Relaxed point defects in C (Immm)

Each is one defect in a periodic cell, named by the atoms that it adds and removes. Nearby atoms may have rearranged, and its site needn't be the most stable one. Unless it was free, the lattice is the bulk crystal's, which may come from another functional.

One C vacancy (C119), loosely relaxed in r2SCAN+rVV10:
119
Lattice="4.5014 -4.5518 -7.5015 -4.5014 4.5518 -7.5015 9.0028 9.1036 0" pbc="T T T"
C 3.632 3.715 -14.843
C 6.718 7.214 -14.619
C 6.01 6.087 -14.08
C 1.965 2.078 -14.019
C 7.82 7.765 -13.967
C 2.888 3.145 -13.613
C 0.817 1.801 -13.243
C 6.437 5.452 -12.94
C 6.427 3.979 -12.817
C 8.289 7.067 -12.802
C 2.582 5.401 -12.636
C 2.572 3.943 -12.525
C 7.606 5.947 -12.293
C -0.72 2.481 -12
C 0.717 2.478 -11.991
C 1.454 3.596 -11.687
C 8.315 4.814 -11.749
C 0.7 4.785 -11.344
C 5.205 8.846 -11.039
C 3.807 -0.18 -10.815
C 5.941 10.028 -10.685
C 3.08 7.741 -10.491
C 5.94 7.729 -10.509
C 3.098 1.015 -10.409
C 5.911 1.019 -10.414
C 3.099 -1.337 -10.33
C 3.787 2.175 -10.021
C 5.228 2.183 -10.027
C 3.783 6.647 -10.013
C 5.232 6.64 -10.023
C 7.12 9.661 -9.935
C 1.899 8.203 -9.809
C 7.117 8.197 -9.824
C 1.944 0.606 -9.676
C 1.953 -0.868 -9.611
C 5.684 12.003 -9.307
C 3.342 2.991 -8.935
C 5.669 2.998 -8.938
C 3.324 5.978 -8.859
C 5.687 5.978 -8.862
C 7.571 10.458 -8.895
C 3.343 -3.231 -8.746
C 1.44 7.549 -8.675
C 7.568 7.551 -8.681
C 1.545 1.375 -8.604
C 7.461 1.377 -8.605
C -2.196 2.525 -8.57
C 1.605 -1.524 -8.453
C 4.503 3.732 -8.285
C 2.247 2.552 -8.217
C 6.76 2.556 -8.217
C 4.505 5.319 -8.212
C 2.21 6.446 -8.177
C 6.799 6.449 -8.181
C 11.396 6.482 -7.964
C -0.758 0.78 -7.638
C 0.747 8.274 -7.516
C 8.259 8.276 -7.518
C 0.823 0.784 -7.441
C 8.178 0.78 -7.44
C 0.872 -0.833 -7.347
C 4.5 12.941 -7.199
C -2.213 2.668 -7.115
C 2.225 2.629 -6.749
C 6.775 2.627 -6.749
C 4.5 3.785 -6.691
C 2.224 6.541 -6.71
C 6.78 6.547 -6.713
C -1.504 1.541 -6.576
C 4.503 5.379 -6.627
C 2.536 -2.471 -6.521
C 5.689 12.325 -6.464
C 1.475 1.51 -6.27
C 7.524 1.507 -6.272
C 1.497 7.718 -6.344
C 7.506 7.724 -6.347
C 1.613 -1.403 -6.119
C 3.32 3.112 -6.05
C 5.679 3.111 -6.051
C 3.332 6.129 -5.991
C 5.672 6.136 -5.995
C 3.687 -2.747 -5.75
C 7.075 10.01 -5.434
C 7.078 8.537 -5.318
C 5.225 11.626 -5.298
C 1.91 0.856 -5.129
C 1.927 -0.604 -5.031
C 3.773 2.433 -4.898
C 5.221 2.426 -4.905
C 3.78 6.981 -4.933
C 5.222 6.986 -4.937
C 5.905 10.505 -4.783
C 3.092 8.155 -4.584
C 5.912 8.158 -4.59
C 3.069 1.336 -4.417
C 5.921 1.325 -4.427
C 3.046 -0.949 -4.196
C 5.194 9.368 -4.247
C 3.793 0.236 -3.843
C 8.306 4.297 -3.534
C 0.691 4.376 -3.31
C 7.562 5.481 -3.189
C 8.276 6.625 -2.864
C 9.726 6.62 -2.855
C 1.392 3.223 -2.814
C -0.728 2.055 -2.407
C 0.715 2.065 -2.399
C 6.386 5.111 -2.436
C 2.562 5.162 -2.176
C 2.54 3.689 -2.099
C 7.816 7.454 -1.81
C 5.932 5.907 -1.398
C 1.148 1.329 -1.24
C 9.001 8.126 -1.235
C 6.694 7.08 -1.073
C 2.893 3.031 -0.946
C -0.001 0.463 -0.752
C 2.104 1.934 -0.459
C 5.258 5.332 -0.138

One C vacancy (C119, charge +2), loosely relaxed in r2SCAN+rVV10:
119
Lattice="4.5014 -4.5518 -7.5015 -4.5014 4.5518 -7.5015 9.0028 9.1036 0" pbc="T T T"
C 5.253 5.321 -14.979
C 1.947 2.051 -14.383
C 6.716 7.109 -14.246
C 2.848 3.095 -13.877
C 5.959 5.977 -13.805
C 0.812 1.72 -13.61
C 7.848 7.567 -13.542
C 2.561 3.818 -12.735
C 6.406 3.793 -12.718
C 2.582 5.287 -12.727
C 6.415 5.26 -12.721
C 8.288 6.834 -12.377
C 9.727 6.833 -12.378
C -0.721 2.308 -12.321
C 0.717 2.313 -12.32
C 7.594 5.697 -11.991
C 1.445 3.418 -11.932
C 8.308 4.53 -11.556
C 0.707 4.579 -11.504
C 3.799 0.068 -11
C 5.196 9.117 -10.874
C 3.095 -1.102 -10.579
C 3.074 1.215 -10.509
C 5.924 1.215 -10.509
C 3.072 7.948 -10.452
C 5.92 7.946 -10.455
C 5.925 10.273 -10.436
C 3.775 2.332 -10.063
C 5.224 2.334 -10.063
C 3.771 6.812 -10.037
C 5.22 6.812 -10.039
C 1.937 -0.703 -9.811
C 1.917 0.764 -9.789
C 7.097 8.359 -9.749
C 7.102 9.83 -9.743
C 3.356 -3.122 -9.176
C 3.329 3.064 -8.93
C 5.67 3.07 -8.932
C 3.322 6.048 -8.93
C 5.671 6.051 -8.931
C 5.688 12.145 -8.89
C 1.562 -1.453 -8.714
C 1.504 1.452 -8.665
C 7.497 1.458 -8.668
C 1.459 7.629 -8.654
C 7.539 7.628 -8.661
C 7.539 10.535 -8.643
C 4.498 3.764 -8.28
C 4.498 5.346 -8.286
C 11.38 6.53 -8.325
C -2.199 2.579 -8.198
C 2.233 2.602 -8.223
C 6.766 2.608 -8.226
C 2.21 6.489 -8.224
C 6.786 6.491 -8.228
C 0.873 -0.835 -7.516
C 8.128 -0.831 -7.513
C -0.754 0.765 -7.485
C 0.826 0.783 -7.497
C 8.173 0.787 -7.5
C 0.739 8.268 -7.481
C 8.262 8.263 -7.487
C 2.544 -2.506 -6.88
C 2.236 2.593 -6.757
C 6.767 2.6 -6.759
C 2.213 6.483 -6.754
C 6.784 6.483 -6.759
C -2.209 2.557 -6.749
C 4.5 3.76 -6.689
C 4.499 5.346 -6.7
C 4.505 12.57 -6.734
C 1.643 -1.463 -6.373
C 1.508 1.444 -6.327
C 7.496 1.451 -6.33
C 1.462 7.624 -6.314
C 7.538 7.622 -6.319
C 7.548 10.527 -6.311
C 3.685 -2.829 -6.113
C 3.324 6.043 -6.055
C 5.674 6.045 -6.057
C 3.331 3.054 -6.041
C 5.673 3.06 -6.04
C 5.664 12.118 -6.043
C 1.938 -0.742 -5.229
C 1.924 0.727 -5.227
C 7.102 8.34 -5.217
C 7.095 9.807 -5.225
C 3.78 2.303 -4.925
C 5.229 2.306 -4.924
C 3.778 6.795 -4.937
C 5.225 6.794 -4.935
C 3.08 1.171 -4.494
C 5.928 1.174 -4.49
C 3.079 7.922 -4.509
C 5.929 7.916 -4.507
C 5.918 10.243 -4.493
C 3.054 -1.14 -4.425
C 5.202 9.08 -4.053
C 3.795 0.025 -4.004
C 0.696 4.621 -3.496
C 8.297 4.566 -3.373
C 1.4 3.451 -3.077
C 7.571 5.724 -2.933
C -0.717 2.291 -2.755
C 0.713 2.293 -2.753
C 8.274 6.857 -2.496
C 9.729 6.856 -2.497
C 2.558 3.851 -2.308
C 2.58 5.318 -2.288
C 6.398 3.81 -2.242
C 6.398 5.282 -2.235
C 1.145 1.432 -1.675
C 7.819 7.592 -1.386
C 0.002 0.686 -1.22
C 2.939 3.106 -1.212
C 5.968 5.984 -1.132
C 2.122 1.985 -0.822
C 6.705 7.132 -0.691
C 9.005 8.337 -0.716

One C vacancy (C119, charge -2), loosely relaxed in r2SCAN+rVV10:
119
Lattice="4.5014 -4.5518 -7.5015 -4.5014 4.5518 -7.5015 9.0028 9.1036 0" pbc="T T T"
C 5.259 5.317 -14.96
C 1.93 2.047 -14.406
C 6.697 7.116 -14.209
C 2.823 3.093 -13.89
C 5.966 5.98 -13.78
C 0.789 1.716 -13.638
C 7.868 7.537 -13.551
C 2.538 3.815 -12.744
C 6.416 3.79 -12.718
C 2.562 5.282 -12.739
C 6.398 5.253 -12.671
C 8.298 6.806 -12.378
C 9.724 6.804 -12.383
C -0.721 2.316 -12.333
C 0.701 2.319 -12.332
C 7.581 5.676 -11.977
C 1.425 3.415 -11.939
C 8.313 4.51 -11.552
C 0.694 4.584 -11.497
C 3.805 0.098 -11
C 5.193 9.108 -10.877
C 3.084 -1.074 -10.6
C 3.082 1.235 -10.502
C 5.921 1.237 -10.499
C 3.077 7.942 -10.444
C 5.919 7.939 -10.448
C 5.916 10.267 -10.427
C 3.778 2.354 -10.061
C 5.224 2.358 -10.06
C 3.774 6.807 -10.03
C 5.22 6.807 -10.032
C 1.918 -0.692 -9.854
C 1.926 0.768 -9.786
C 7.091 8.356 -9.737
C 7.092 9.826 -9.733
C 3.373 -3.104 -9.199
C 3.325 3.084 -8.93
C 5.671 3.085 -8.926
C 3.324 6.049 -8.918
C 5.671 6.053 -8.918
C 5.685 12.151 -8.869
C 1.574 -1.45 -8.733
C 1.494 1.469 -8.674
C 7.507 1.474 -8.67
C 7.536 7.625 -8.651
C 1.465 7.627 -8.641
C 7.52 10.525 -8.627
C 11.369 6.525 -8.356
C 4.497 3.771 -8.272
C 4.501 5.349 -8.275
C -2.216 2.564 -8.177
C 2.231 2.609 -8.23
C 6.766 2.615 -8.226
C 2.215 6.485 -8.212
C 6.783 6.488 -8.219
C 0.884 -0.831 -7.53
C 8.113 -0.833 -7.522
C 0.823 0.785 -7.508
C 8.174 0.786 -7.502
C 0.737 8.261 -7.47
C 8.267 8.258 -7.481
C 8.24 9.864 -7.471
C 2.553 -2.511 -6.904
C 2.235 2.596 -6.763
C 6.761 2.601 -6.76
C -2.182 2.566 -6.717
C 4.496 3.756 -6.691
C 4.502 5.338 -6.697
C 2.215 6.478 -6.744
C 6.789 6.478 -6.748
C 4.509 12.595 -6.736
C 1.66 -1.465 -6.39
C 1.51 1.443 -6.34
C 7.486 1.447 -6.336
C 1.451 7.609 -6.3
C 7.557 7.603 -6.306
C 7.544 10.528 -6.291
C 3.694 -2.842 -6.136
C 3.328 6.032 -6.052
C 5.68 6.028 -6.052
C 5.65 12.092 -6.055
C 3.327 3.052 -6.049
C 5.668 3.056 -6.045
C 1.947 -0.741 -5.245
C 1.929 0.726 -5.242
C 7.099 8.338 -5.219
C 7.117 9.798 -5.182
C 3.774 2.304 -4.927
C 5.219 2.307 -4.926
C 3.783 6.78 -4.934
C 5.228 6.778 -4.933
C 3.075 1.173 -4.498
C 5.916 1.176 -4.492
C 3.089 7.907 -4.512
C 5.928 7.901 -4.509
C 5.936 10.223 -4.483
C 3.058 -1.138 -4.432
C 5.205 9.061 -4.053
C 3.794 0.03 -3.999
C 0.7 4.652 -3.499
C 8.304 4.557 -3.375
C 1.419 3.479 -3.101
C 7.583 5.718 -2.92
C -0.708 2.33 -2.775
C 0.71 2.33 -2.78
C 8.282 6.846 -2.482
C 9.724 6.848 -2.484
C 2.581 3.862 -2.352
C 2.575 5.326 -2.279
C 6.409 3.809 -2.226
C 6.41 5.278 -2.221
C 1.133 1.45 -1.703
C 7.827 7.591 -1.36
C 0.001 0.691 -1.26
C 2.926 3.107 -1.232
C 5.985 5.976 -1.112
C 2.129 1.98 -0.855
C 6.725 7.115 -0.667
C 9.005 8.374 -0.716

One C vacancy (C119, charge -1, atomic moments summing to 0.6 μB), loosely relaxed in r2SCAN+rVV10:
119
Lattice="4.5014 -4.5518 -7.5015 -4.5014 4.5518 -7.5015 9.0028 9.1036 0" pbc="T T T"
C 5.26 5.324 -14.96
C 1.938 2.041 -14.404
C 6.697 7.123 -14.206
C 2.833 3.087 -13.895
C 5.965 5.983 -13.778
C 0.795 1.704 -13.644
C 7.863 7.547 -13.544
C 2.542 3.804 -12.748
C 6.415 3.791 -12.715
C 2.565 5.272 -12.735
C 6.4 5.255 -12.676
C 8.295 6.808 -12.379
C 9.726 6.806 -12.384
C -0.721 2.297 -12.336
C 0.704 2.301 -12.338
C 7.583 5.679 -11.976
C 1.427 3.403 -11.947
C 8.313 4.513 -11.55
C 0.693 4.568 -11.505
C 3.804 0.093 -11.009
C 5.19 9.118 -10.873
C 3.089 -1.082 -10.609
C 3.082 1.232 -10.509
C 5.921 1.233 -10.505
C 3.075 7.95 -10.441
C 5.916 7.946 -10.448
C 5.914 10.276 -10.421
C 3.779 2.351 -10.064
C 5.225 2.354 -10.061
C 3.773 6.813 -10.03
C 5.218 6.812 -10.033
C 1.933 -0.692 -9.847
C 1.924 0.774 -9.795
C 7.089 8.363 -9.739
C 7.09 9.833 -9.728
C 3.359 -3.098 -9.204
C 3.33 3.075 -8.929
C 5.671 3.078 -8.926
C 3.323 6.051 -8.919
C 5.672 6.054 -8.922
C 5.689 12.163 -8.868
C 1.567 -1.444 -8.738
C 1.5 1.464 -8.676
C 7.501 1.468 -8.668
C 7.533 7.629 -8.654
C 1.465 7.63 -8.64
C 7.521 10.533 -8.623
C 11.374 6.536 -8.355
C 4.498 3.769 -8.274
C 4.5 5.35 -8.277
C -2.214 2.574 -8.173
C 2.232 2.608 -8.229
C 6.767 2.611 -8.223
C 2.214 6.487 -8.212
C 6.783 6.49 -8.221
C 0.879 -0.834 -7.53
C 8.121 -0.83 -7.523
C 0.823 0.783 -7.51
C 8.175 0.789 -7.499
C 0.741 8.267 -7.468
C 8.266 8.26 -7.484
C 8.242 9.867 -7.471
C 2.552 -2.518 -6.904
C 2.235 2.59 -6.761
C 6.761 2.595 -6.755
C 6.79 6.479 -6.75
C -2.185 2.573 -6.714
C 4.497 3.754 -6.69
C 4.502 5.339 -6.698
C 2.215 6.479 -6.742
C 4.507 12.62 -6.72
C 1.656 -1.473 -6.394
C 1.509 1.438 -6.34
C 7.486 1.442 -6.33
C 1.455 7.611 -6.299
C 7.554 7.607 -6.309
C 7.545 10.532 -6.29
C 3.693 -2.851 -6.141
C 3.329 6.034 -6.05
C 5.68 6.031 -6.052
C 3.329 3.046 -6.048
C 5.668 3.051 -6.04
C 5.652 12.1 -6.048
C 1.945 -0.75 -5.249
C 1.928 0.718 -5.243
C 7.101 8.336 -5.219
C 7.113 9.8 -5.189
C 3.775 2.294 -4.928
C 5.22 2.296 -4.923
C 3.784 6.782 -4.934
C 5.231 6.779 -4.933
C 3.077 1.161 -4.501
C 5.917 1.163 -4.493
C 3.088 7.909 -4.509
C 5.93 7.904 -4.508
C 5.934 10.225 -4.484
C 3.058 -1.152 -4.442
C 5.206 9.062 -4.05
C 3.793 0.014 -4.005
C 0.699 4.647 -3.504
C 8.302 4.567 -3.37
C 1.413 3.471 -3.103
C 7.583 5.728 -2.914
C -0.716 2.312 -2.786
C 0.715 2.315 -2.786
C 8.281 6.858 -2.478
C 9.723 6.858 -2.48
C 2.568 3.863 -2.339
C 2.576 5.328 -2.286
C 6.407 3.815 -2.224
C 6.41 5.285 -2.218
C 1.142 1.454 -1.705
C 7.817 7.607 -1.36
C -0.001 0.697 -1.251
C 2.93 3.111 -1.23
C 5.983 5.985 -1.112
C 2.124 1.987 -0.852
C 6.719 7.127 -0.663
C 9.004 8.378 -0.707

One C vacancy (C119, charge +1, atomic moments summing to 0.6 μB), loosely relaxed in r2SCAN+rVV10:
119
Lattice="4.5014 -4.5518 -7.5015 -4.5014 4.5518 -7.5015 9.0028 9.1036 0" pbc="T T T"
C 5.252 5.325 -14.973
C 1.944 2.044 -14.39
C 6.714 7.115 -14.23
C 2.842 3.09 -13.884
C 5.961 5.978 -13.797
C 0.809 1.705 -13.621
C 7.851 7.564 -13.534
C 2.547 3.81 -12.743
C 6.408 3.79 -12.716
C 2.573 5.279 -12.732
C 6.411 5.256 -12.71
C 8.287 6.821 -12.376
C 9.726 6.82 -12.377
C -0.718 2.297 -12.322
C 0.713 2.299 -12.324
C 7.59 5.686 -11.985
C 1.433 3.408 -11.938
C 8.309 4.519 -11.549
C 0.701 4.572 -11.5
C 3.801 0.078 -11.004
C 5.194 9.122 -10.878
C 3.089 -1.096 -10.596
C 3.078 1.22 -10.508
C 5.922 1.222 -10.508
C 5.919 7.951 -10.452
C 3.074 7.954 -10.448
C 5.921 10.277 -10.431
C 3.777 2.341 -10.064
C 5.224 2.342 -10.063
C 3.772 6.817 -10.036
C 5.219 6.817 -10.038
C 1.934 -0.701 -9.827
C 1.921 0.766 -9.791
C 7.095 8.364 -9.746
C 7.097 9.835 -9.737
C 3.354 -3.105 -9.185
C 3.33 3.069 -8.93
C 5.67 3.074 -8.93
C 3.322 6.052 -8.928
C 5.673 6.054 -8.93
C 5.686 12.148 -8.877
C 1.564 -1.449 -8.724
C 1.505 1.458 -8.67
C 7.499 1.464 -8.67
C 1.462 7.632 -8.65
C 7.536 7.629 -8.66
C 7.533 10.535 -8.634
C 4.498 3.767 -8.277
C 4.499 5.349 -8.285
C 11.376 6.535 -8.334
C -2.205 2.577 -8.187
C 2.233 2.605 -8.227
C 6.767 2.61 -8.227
C 2.211 6.49 -8.222
C 6.786 6.49 -8.228
C 0.876 -0.837 -7.518
C 8.126 -0.834 -7.518
C -0.754 0.767 -7.477
C 0.827 0.781 -7.504
C 8.171 0.785 -7.501
C 0.74 8.269 -7.479
C 8.262 8.264 -7.489
C 2.552 -2.516 -6.886
C 2.237 2.591 -6.758
C 6.765 2.599 -6.758
C 2.213 6.482 -6.751
C 6.788 6.482 -6.758
C -2.207 2.562 -6.733
C 4.498 3.759 -6.689
C 4.5 5.346 -6.7
C 4.505 12.597 -6.722
C 1.654 -1.471 -6.382
C 1.512 1.438 -6.334
C 7.489 1.447 -6.332
C 1.459 7.619 -6.31
C 7.543 7.619 -6.318
C 7.545 10.528 -6.302
C 3.69 -2.847 -6.119
C 3.326 6.042 -6.054
C 5.677 6.043 -6.057
C 3.33 3.05 -6.044
C 5.672 3.057 -6.04
C 5.66 12.114 -6.034
C 1.948 -0.748 -5.239
C 1.93 0.721 -5.233
C 7.102 8.336 -5.216
C 7.095 9.802 -5.216
C 3.779 2.297 -4.925
C 5.225 2.301 -4.924
C 3.78 6.789 -4.935
C 5.226 6.788 -4.934
C 3.082 1.164 -4.496
C 5.923 1.168 -4.491
C 3.08 7.915 -4.508
C 5.929 7.91 -4.505
C 5.919 10.233 -4.486
C 3.061 -1.147 -4.431
C 3.798 0.018 -3.999
C 5.201 9.069 -4.047
C 0.696 4.631 -3.5
C 8.302 4.572 -3.375
C 1.407 3.457 -3.091
C 7.577 5.729 -2.927
C -0.721 2.296 -2.773
C 0.715 2.299 -2.772
C 8.278 6.861 -2.489
C 9.727 6.861 -2.491
C 2.564 3.855 -2.325
C 2.578 5.321 -2.288
C 6.402 3.815 -2.237
C 6.404 5.286 -2.229
C 1.143 1.452 -1.685
C 7.819 7.596 -1.373
C 0 0.699 -1.22
C 2.934 3.11 -1.221
C 5.972 5.986 -1.125
C 2.123 1.989 -0.833
C 6.709 7.13 -0.679
C 9.004 8.35 -0.71
